Relaxed surfaces of GeCd2S4 (I-4)

Miller indices refer to the conventional cell with roughly a = 5.6 Å, c = 11.0 Å. A slab's termination, or an adsorbate's site, needn't be the most stable one. Unless it was free, the lattice is the bulk crystal's, which may come from another functional.

A (110) slab (16 Cd, 8 Ge and 32 S atoms), relaxed in r2SCAN:
56
Lattice="7.7713 0 0 0 11.101 0 0 0 29.9226" pbc="T T F"
S 1.28 9.555 7.622
S 5.178 4.071 7.727
S 6.608 1.28 8.505
S 1.961 6.006 8.593
Cd 7.204 5.117 8.868
S 2.136 1.566 9.029
S 5.353 7.15 9.035
Ge 0.512 11.064 8.95
Ge 4.042 5.305 9.112
Cd 4.436 0.661 9.341
Cd 2.128 8.307 9.62
S 0.292 9.813 10.929
Cd 1.933 2.941 11.109
S 4.117 4.188 11.073
Cd 5.997 8.338 11.109
S 3.926 9.886 11.105
S 7.525 4.173 11.307
S 5.616 1.395 12.805
S 1.774 6.983 12.821
Ge 3.838 0.044 12.99
Ge 0.007 5.59 12.979
Cd 0.013 0.055 13.073
Cd 3.938 5.632 13.11
S 2.142 1.444 13.211
S 6.095 7.021 13.262
S 0.226 4.214 14.728
S 4.024 9.733 14.692
Cd 5.882 2.814 14.927
Cd 1.889 8.364 14.995
S 3.747 4.182 15.23
S 7.545 9.765 15.195
S 1.676 1.471 16.66
S 5.629 6.994 16.711
Cd 3.833 0.081 16.813
Cd 7.758 5.605 16.849
Ge 7.764 0.039 16.943
Ge 3.934 5.594 16.932
S 5.997 1.432 17.101
S 2.156 6.945 17.117
S 0.246 9.724 18.615
Cd 1.775 2.788 18.813
S 3.845 4.335 18.818
Cd 5.838 8.491 18.814
S 3.654 9.738 18.85
S 7.479 4.263 18.993
Cd 5.643 2.756 20.303
Cd 3.335 6.212 20.581
Ge 3.73 10.855 20.811
S 2.418 1.6 20.887
S 5.635 7.116 20.894
Ge 7.26 5.514 20.973
Cd 0.567 10.667 21.055
S 5.81 0.456 21.33
S 1.163 6.831 21.417
S 2.593 9.622 22.196
S 6.491 4.004 22.3

A (001) slab (12 Cd, 6 Ge and 24 S atoms), relaxed in r2SCAN with the first 14 atoms held:
42
Lattice="5.4951 0 0 0 10.9903 0 0 0 29.6415" pbc="T T F"
Cd 0 2.748 12.741
Cd 0 8.243 12.741
S 1.356 1.101 14.131
S 4.139 4.394 14.131
S 1.356 6.597 14.131
S 4.139 9.889 14.131
Ge 0 0 15.516
Cd 2.748 2.748 15.516
Ge 0 5.495 15.516
Cd 2.748 8.243 15.516
S 4.394 1.356 16.901
S 1.101 4.139 16.901
S 4.394 6.851 16.901
S 1.101 9.634 16.901
Cd 1.029 4.753 6.324
Cd 2.757 10.987 8.273
S 3.972 3.878 8.476
S 1.556 7.069 8.481
S 1.219 1.726 8.651
S 4.286 9.251 8.651
Cd 5.489 5.492 9.711
Ge 2.748 2.915 9.977
Ge 2.748 8.076 9.981
Cd 0.002 10.986 10.223
S 1.559 4.178 11.348
S 3.939 6.81 11.348
S 3.749 1.437 11.382
S 1.749 9.556 11.392
Cd 2.747 0 18.258
Cd 2.747 5.495 18.365
S 1.247 1.684 19.438
S 4.248 9.307 19.437
S 3.994 3.842 19.914
S 1.501 7.148 19.913
Cd 0 0 20.815
Ge 2.432 2.701 21.018
Ge 3.063 8.289 21.018
Cd 0 5.496 21.437
S 3.421 0.799 22.238
S 2.075 10.192 22.238
S 1.293 3.64 22.581
S 4.202 7.351 22.581

A (123) slab (10 Cd, 5 Ge and 20 S atoms), relaxed in r2SCAN with the first 14 atoms held:
35
Lattice="6.7754 0 0 -2.2284 12.0838 0 0 0 26.0269" pbc="T T F"
S 4.499 2.596 11.284
Ge 4.637 10.851 11.329
S 1.328 0.614 11.496
Cd 1.25 8.977 11.841
S 2.506 11.19 11.889
Cd 4.637 7.103 12.353
S -1.106 9.423 12.695
S 2.271 7.183 13.331
Ge 4.637 3.354 13.376
S -0.9 5.201 13.543
Cd 1.25 1.48 13.888
S 2.506 3.693 13.936
Cd 2.409 11.689 14.4
S 5.669 1.926 14.743
S 0.168 3.98 8.118
Cd -0.72 8.864 8.994
S 1.32 7.636 9.235
S 4.372 10.481 9.153
Ge 0.219 5.649 9.51
S 4.872 6.48 9.807
Cd 0.147 2.546 10.312
Cd 3.385 4.546 10.282
S 1.172 4.792 11.3
S 0.06 11.811 15.3
Ge 2.344 7.99 15.473
Cd -1.162 6.556 15.689
S 3.645 9.781 15.652
S 0.348 8.335 16.233
Cd 2.943 3.931 16.431
S 3.384 6.426 16.771
Ge 2.26 0.439 17.513
Cd 3.129 11.304 17.822
S 0.194 1.025 17.907
S 3.52 2.212 17.968
S 0.892 10.89 18.682
